Relaxed point defects in MgHg2Se3 (Imm2)

Each is one defect in a periodic cell, named by the atoms that it adds and removes. Nearby atoms may have rearranged, and its site needn't be the most stable one. Unless it was free, the lattice is the bulk crystal's, which may come from another functional.

Na in place of one Hg atom (Hg15Mg8NaSe24, charge +1), relaxed in r2SCAN+rVV10:
48
Lattice="8.6277 0 -6.0409 -8.6277 0 -6.0409 0 12.8651 0" pbc="T T T"
Hg -0.017 8.446 -12.02
Na -0.231 4.375 -11.454
Se 0.007 10.73 -10.631
Se 0.028 1.915 -10.525
Se -0.012 6.65 -10.142
Hg -2.142 10.741 -9.135
Hg 2.158 10.741 -9.134
Hg -2.036 1.94 -8.958
Mg 2.2 6.499 -8.986
Hg 2.059 1.972 -8.918
Mg -2.204 6.529 -8.942
Se -2.239 4.305 -7.656
Se 2.257 4.318 -7.631
Se 2.232 8.593 -7.571
Se 6.475 8.462 -7.542
Se -2.248 8.619 -7.539
Se -6.467 0.019 -7.428
Se 6.503 0.01 -7.421
Se -2.182 12.745 -7.372
Se 2.22 12.741 -7.375
Hg -0.005 4.438 -6.184
Hg 0.001 8.854 -6.201
Mg 0.021 12.723 -6.113
Mg -4.326 0.041 -6.039
Mg 4.356 0.047 -6.032
Hg -4.372 8.616 -5.998
Hg 4.314 8.597 -5.992
Mg -8.606 12.801 -6.035
Hg -3.829 4.259 -5.615
Hg 3.852 4.284 -5.597
Se 0.026 2.073 -4.892
Se 0.002 6.631 -4.72
Se -4.288 10.823 -4.552
Se 4.309 10.818 -4.559
Se -4.32 2.033 -4.416
Se 4.321 2.046 -4.41
Se 0.005 10.814 -4.446
Se -4.267 6.477 -4.344
Se 4.252 6.487 -4.298
Hg -1.947 1.923 -3.172
Mg -1.978 6.523 -3.154
Hg 1.958 2.008 -3.106
Mg 1.949 6.499 -3.117
Hg -2.193 10.691 -2.932
Hg 2.209 10.708 -2.948
Se -1.251 4.312 -1.933
Se 1.168 4.339 -1.83
Se 2.116 8.478 -1.512

Na in place of one Hg atom (Hg31Mg16NaSe48, charge -1), relaxed in r2SCAN+rVV10:
96
Lattice="8.6277 0 -12.0819 8.6277 0 12.0819 8.6277 -12.8651 0" pbc="T T T"
Se 12.945 -6.45 -10.441
Hg 15.133 -10.769 -9.063
Mg 15.095 -6.416 -9.036
Hg 10.783 -2.121 -9.046
Se 15.085 -8.533 -7.581
Se 10.778 -4.358 -7.588
Se 6.461 -0.023 -7.406
Se 10.794 -0.022 -7.407
Mg 8.628 -0.008 -6.051
Hg 12.94 -8.576 -6.011
Hg 17.253 -8.572 -6.043
Hg 8.623 -4.305 -6.027
Hg 12.925 -4.292 -6.017
Se 12.936 -10.807 -4.565
Se 17.252 -10.793 -4.559
Se 8.625 -2.084 -4.553
Se 12.93 -2.08 -4.537
Se 8.628 -6.428 -4.412
Se 12.959 -6.426 -4.424
Se 17.256 -6.444 -4.412
Hg 10.782 -10.685 -2.979
Hg 15.085 -10.737 -3.003
Hg 19.416 -10.737 -3.003
Mg 10.807 -6.438 -3.05
Mg 15.102 -6.446 -3.032
Mg 19.41 -6.447 -3.032
Hg 6.478 -2.139 -2.977
Hg 10.771 -2.14 -2.976
Hg 15.095 -2.127 -2.99
Se 10.766 -8.481 -1.58
Se 15.097 -8.518 -1.534
Se 19.41 -8.518 -1.533
Se 6.487 -4.365 -1.532
Se 10.758 -4.365 -1.531
Se 15.085 -4.366 -1.539
Se 10.78 -12.863 -1.39
Se 15.095 -12.863 -1.377
Se 19.415 -12.863 -1.377
Se 23.73 -12.863 -1.39
Mg 12.93 -12.858 -0.005
Mg 21.58 -12.859 -0.004
Hg 12.871 -8.56 -0.039
Hg 17.253 -8.581 0.009
Hg 21.635 -8.56 -0.038
Hg 4.327 -4.327 0.022
Hg 12.916 -4.327 0.022
Hg 17.25 -4.348 0.01
Mg 8.627 -0.006 -0.006
Mg 17.255 -0.05 0.008
Na 8.625 -8.565 0.099
Hg 8.619 -4.428 0.09
Se 8.621 -10.891 1.496
Se 12.931 -10.774 1.481
Se 17.251 -10.796 1.49
Se 21.57 -10.775 1.482
Se 4.314 -2.086 1.475
Se 8.625 -2.094 1.454
Se 12.936 -2.086 1.475
Se 17.253 -2.14 1.48
Se 12.938 -6.45 1.64
Se 17.255 -6.461 1.643
Se 8.627 -6.414 1.761
Hg 10.736 -10.77 3.016
Hg 15.078 -10.743 3.03
Hg 19.42 -10.743 3.031
Mg 10.788 -6.415 3.045
Mg 15.094 -6.446 3.01
Mg 19.417 -6.446 3.01
Hg 6.487 -2.129 3.021
Hg 10.762 -2.129 3.021
Hg 15.095 -2.121 3.036
Se 10.793 -8.533 4.5
Se 15.098 -8.522 4.509
Se 19.408 -8.521 4.509
Se 15.097 -4.359 4.494
Se 6.453 -4.327 4.524
Se 10.795 -4.326 4.524
Se 6.472 -0.007 4.653
Se 10.783 -0.007 4.653
Mg 4.32 -0.016 6.034
Mg 8.627 -0.007 6.03
Mg 12.935 -0.017 6.034
Hg 12.937 -8.576 6.07
Hg 17.253 -8.573 6.077
Hg 8.623 -4.313 6.058
Hg 12.948 -4.293 6.066
Se 12.939 -10.807 7.516
Se 17.252 -10.804 7.523
Se 8.625 -2.086 7.528
Se 12.947 -2.081 7.545
Se 12.924 -6.427 7.658
Mg 15.077 -6.44 9.032
Hg 15.091 -10.686 9.102
Hg 10.782 -2.127 9.092
Se 15.113 -8.482 10.502
Se 10.789 -4.366 10.543

One Se vacancy (Hg24Mg12Se35), relaxed in r2SCAN+rVV10:
71
Lattice="0 0 12.0819 0 -12.8651 12.0819 12.9416 0 24.1638" pbc="T T T"
Se 2.137 0.001 4.56
Hg 0 -4.308 6.073
Se 0 -2.055 7.49
Se 0 -6.439 7.663
Hg 2.095 -2.063 9.148
Se 2.135 -4.33 10.543
Hg 0 -4.609 12.148
Hg 4.305 -4.284 12.081
Mg 4.302 -0.011 12.061
Hg 0 -10.026 13.055
Se 0 -2.117 13.442
Se 0 -6.751 13.619
Se 4.354 -2.074 13.574
Mg 2.087 -6.407 15.017
Hg 2.125 -2.179 15.01
Hg 6.471 -2.164 15.213
Hg 2.56 -10.649 15.298
Se 2.115 -8.456 16.61
Se 2.141 -4.339 16.559
Se 6.471 -4.376 16.654
Mg 0 -12.814 18.084
Hg 4.346 -8.523 18.126
Mg 4.282 -0.012 18.095
Mg 8.659 -0.012 18.095
Hg 4.262 -4.291 18.17
Hg 0 -8.669 18.275
Se 4.298 -10.769 19.579
Se 4.267 -2.068 19.625
Se 8.674 -2.068 19.625
Se 0 -10.84 19.697
Se 4.272 -6.439 19.773
Mg 6.471 -6.424 21.103
Hg 6.471 -2.122 21.122
Hg 2.236 -10.463 21.207
Mg 2.122 -6.497 21.214
Se 6.471 -8.508 22.607
Se 6.471 -4.337 22.603
Se 2.153 -12.755 22.759
Se 1.861 -8.488 22.829
Hg 4.187 -8.355 23.954
Mg 0 -12.83 24.118
Mg 8.639 -0.011 24.142
Hg 8.636 -4.284 24.163
Se 4.33 -10.685 25.501
Se 8.588 -2.074 25.656
Se 4.308 -6.405 25.79
Se 8.634 -6.405 25.79
Hg 6.471 -10.763 27.088
Mg 10.855 -6.407 27.099
Hg 10.816 -2.179 27.092
Mg 6.471 -6.415 27.159
Se 6.471 -8.54 28.615
Se 10.801 -4.339 28.641
Se 10.827 -8.456 28.692
Se 10.805 0.001 28.724
Se 6.471 -12.821 28.805
Hg 8.596 -8.523 30.208
Hg 8.679 -4.291 30.251
Se 8.644 -10.769 31.661
Se 8.669 -6.439 31.855
Hg 6.471 -10.743 33.215
Hg 10.705 -10.463 33.289
Mg 10.82 -6.497 33.296
Hg 10.847 -2.063 33.312
Se 10.806 -4.33 34.707
Se 6.471 -12.859 34.837
Se 10.789 -12.755 34.841
Se 11.081 -8.488 34.91
Hg 8.755 -8.355 36.036
Se 8.611 -10.685 37.583
Hg 10.381 -10.649 39.462
